Relaxed surfaces of BaLa2O4 (Cmcm)

Miller indices refer to the conventional cell with roughly a = 3.6 Å, b = 11.8 Å, c = 11.7 Å. A slab's termination, or an adsorbate's site, needn't be the most stable one. Unless it was free, the lattice is the bulk crystal's, which may come from another functional.

A (130) slab with H2O added as an adsorbate (Ba6H2La12O25), relaxed in RPBE with the first 24 atoms held:
45
Lattice="8.2303 0 0 0 11.9838 0 0 0 23.2904" pbc="T T F"
O 4.826 8.988 6.753
Ba 2.179 8.988 6.947
La 5.725 6.936 7.435
O 8.076 7.238 7.36
O 8.076 10.738 7.36
La 5.725 11.04 7.435
O 3.09 6.121 7.885
O 3.09 11.854 7.885
La 0.832 0.743 8.009
La 0.832 5.249 8.009
O 6.525 1.204 8.217
O 6.525 4.788 8.217
O 1.752 2.996 8.328
Ba 4.43 2.996 8.265
O 2.338 8.988 9.472
Ba 7.937 8.988 9.65
O 5.633 7.289 9.76
O 5.633 10.687 9.76
La 3.273 6.896 10.144
La 3.273 11.079 10.144
O 0.793 0 10.395
O 0.793 5.992 10.395
La 6.544 0.904 10.646
La 6.544 5.088 10.646
O 4.181 4.691 11.028
O 4.192 1.28 11.054
Ba 1.866 2.989 11.139
O 7.469 3.011 11.342
O 8.132 8.981 12.436
O 3.165 7.147 12.584
Ba 5.588 8.718 12.562
O 3.193 10.804 12.58
O 6.572 6.133 12.82
La 0.747 6.704 12.792
La 0.765 11.241 12.796
O 6.796 0.265 12.946
La 4.088 0.938 13.379
O 1.75 1.264 13.445
O 1.709 4.695 13.409
La 4.059 5.002 13.361
Ba 7.663 2.795 13.881
H 3.294 9.767 13.897
O 4.981 2.99 14.03
H 3.231 8.239 13.959
O 3.474 9.012 14.551

A (130) slab with H2O added as an adsorbate (Ba6H2La12O25), relaxed in RPBE with the first 24 atoms held:
45
Lattice="8.2303 0 0 0 11.9838 0 0 0 23.2904" pbc="T T F"
O 4.826 8.988 6.753
Ba 2.179 8.988 6.947
La 5.725 6.936 7.435
O 8.076 7.238 7.36
O 8.076 10.738 7.36
La 5.725 11.04 7.435
O 3.09 6.121 7.885
O 3.09 11.854 7.885
La 0.832 0.743 8.009
La 0.832 5.249 8.009
O 6.525 1.204 8.217
O 6.525 4.788 8.217
O 1.752 2.996 8.328
Ba 4.43 2.996 8.265
O 2.338 8.988 9.472
Ba 7.937 8.988 9.65
O 5.633 7.289 9.76
O 5.633 10.687 9.76
La 3.273 6.896 10.144
La 3.273 11.079 10.144
O 0.793 0 10.395
O 0.793 5.992 10.395
La 6.544 0.904 10.646
La 6.544 5.088 10.646
O 4.214 1.291 10.983
O 4.183 4.715 11.041
Ba 1.917 2.955 11.161
O 7.497 2.993 11.355
O 8.071 8.995 12.458
O 3.071 10.835 12.521
O 3.266 7.208 12.573
Ba 5.403 9.145 12.552
La 0.801 6.749 12.764
La 0.749 11.116 12.783
O 6.809 5.78 12.944
O 6.468 11.785 12.861
O 1.757 4.762 13.444
La 4.081 5.058 13.36
La 4.323 0.827 13.498
O 1.388 1.389 13.605
Ba 7.607 3.311 13.908
O 4.999 3.002 13.958
H 1.815 1.219 14.478
O 3.22 0.212 15.495
H 3.259 0.479 16.424

A (130) slab with H2O added as an adsorbate (Ba6H2La12O25), relaxed in RPBE with the first 24 atoms held:
45
Lattice="8.2303 0 0 0 11.9838 0 0 0 23.2904" pbc="T T F"
O 4.826 8.988 6.753
Ba 2.179 8.988 6.947
La 5.725 6.936 7.435
O 8.076 7.238 7.36
O 8.076 10.738 7.36
La 5.725 11.04 7.435
O 3.09 6.121 7.885
O 3.09 11.854 7.885
La 0.832 0.743 8.009
La 0.832 5.249 8.009
O 6.525 1.204 8.217
O 6.525 4.788 8.217
O 1.752 2.996 8.328
Ba 4.43 2.996 8.265
O 2.338 8.988 9.472
Ba 7.937 8.988 9.65
O 5.633 7.289 9.76
O 5.633 10.687 9.76
La 3.273 6.896 10.144
La 3.273 11.079 10.144
O 0.793 0 10.395
O 0.793 5.992 10.395
La 6.544 0.904 10.646
La 6.544 5.088 10.646
O 4.18 1.31 11.016
O 4.206 4.721 11.051
Ba 1.885 3.032 11.171
O 7.477 2.984 11.349
O 8.081 8.984 12.463
Ba 5.471 9.234 12.544
O 3.172 7.168 12.567
O 3.218 10.813 12.567
La 0.782 6.762 12.786
La 0.763 11.243 12.777
O 6.575 11.871 12.836
O 6.654 5.771 12.956
La 4.063 0.977 13.341
O 1.701 1.262 13.433
La 4.224 5.147 13.398
O 1.621 4.723 13.512
Ba 7.63 3.125 13.884
O 4.967 3.01 14.013
H 2.139 4.799 14.972
O 2.716 5.017 15.822
H 3.011 4.155 16.157
